Relaxed structures: Fm-3m CaTe(100) on P212121 KAs(001)

2 cells of CaTe(100) on 1 of KAs(001), with [010] along [100]; the film is strained by +4.3% and +0.7% in the plane and −0.7% along its normal. The learned potential PET-MAD placed the film on the substrate, for up to three pairs of terminations. DFT then relaxed up to 6 Å on each side of the interface, with the rest of the substrate held and the rest of the film rigid, and the same atoms of each slab alone.

The interface (16 As, 12 Ca, 16 K and 12 Te atoms), relaxed in r2SCAN+rVV10:
56
Lattice="6.4013 0 0 0 6.6334 0 0 0 53.76" pbc="T T F"
K 4.195 2.47 6.635
As 1.051 2.151 7.715
K 5.985 5.923 8.111
As 2.663 0.422 8.559
As 5.836 2.9 9.43
K 2.613 4.042 9.944
As 4.288 1.169 10.307
K 1.107 0.986 11.467
K 5.315 4.332 12.314
As 2.109 4.491 13.476
K 3.821 0.719 13.83
As 0.594 6.214 14.414
As 3.795 3.736 15.168
K 0.62 2.598 15.752
As 5.31 5.459 16.106
K 2.114 5.618 17.268
K 4.287 2.302 18.089
As 1.091 2.142 19.252
K 5.781 5.914 19.606
As 2.607 0.419 20.189
As 5.807 2.897 20.944
K 2.58 4.036 21.527
As 4.292 1.174 21.881
K 1.087 1.015 23.044
K 5.277 4.087 23.989
As 2.163 4.348 25.169
K 3.824 0.692 25.32
As 0.51 6.106 25.848
As 3.748 3.661 26.97
K 0.4 2.561 27.536
As 5.399 5.486 27.69
K 2.373 6.223 28.322
Te 6.286 2.06 31.084
Ca 6.093 5.372 31.103
Ca 3.085 2.214 31.39
Te 2.953 5.442 31.381
Ca 6.252 2.088 34.349
Te 3.049 2.113 34.434
Te 6.209 5.407 34.356
Ca 3.011 5.432 34.455
Ca 3.027 2.103 37.553
Te 6.228 2.103 37.553
Te 3.027 5.42 37.553
Ca 6.228 5.42 37.553
Te 3.027 2.103 40.711
Ca 6.228 2.103 40.711
Ca 3.027 5.42 40.711
Te 6.228 5.42 40.711
Te 6.233 2.105 43.844
Te 3.032 5.422 43.844
Ca 3.036 2.109 43.893
Ca 6.237 5.426 43.893
Ca 6.234 2.105 46.913
Ca 3.033 5.422 46.913
Te 3.032 2.106 47.069
Te 6.232 5.423 47.069

The strained slab of Fm-3m CaTe(100) alone (12 Ca and 12 Te atoms), relaxed in r2SCAN+rVV10:
24
Lattice="6.4013 0 0 0 6.6334 0 0 0 30.24" pbc="T T F"
Te 6.241 2.105 7.184
Te 3.041 5.422 7.184
Ca 3.042 2.103 7.339
Ca 6.242 5.42 7.339
Te 3.039 2.105 10.409
Ca 6.24 2.103 10.359
Ca 3.04 5.42 10.359
Te 6.24 5.421 10.409
Ca 3.037 2.102 13.54
Te 6.238 2.102 13.54
Te 3.037 5.419 13.54
Ca 6.238 5.419 13.54
Te 3.037 2.102 16.699
Ca 6.238 2.102 16.699
Ca 3.037 5.419 16.699
Te 6.238 5.419 16.699
Te 6.243 2.104 19.831
Te 3.042 5.421 19.831
Ca 3.046 2.108 19.88
Ca 6.247 5.425 19.88
Ca 6.244 2.104 22.9
Ca 3.043 5.421 22.9
Te 3.041 2.105 23.056
Te 6.242 5.422 23.056
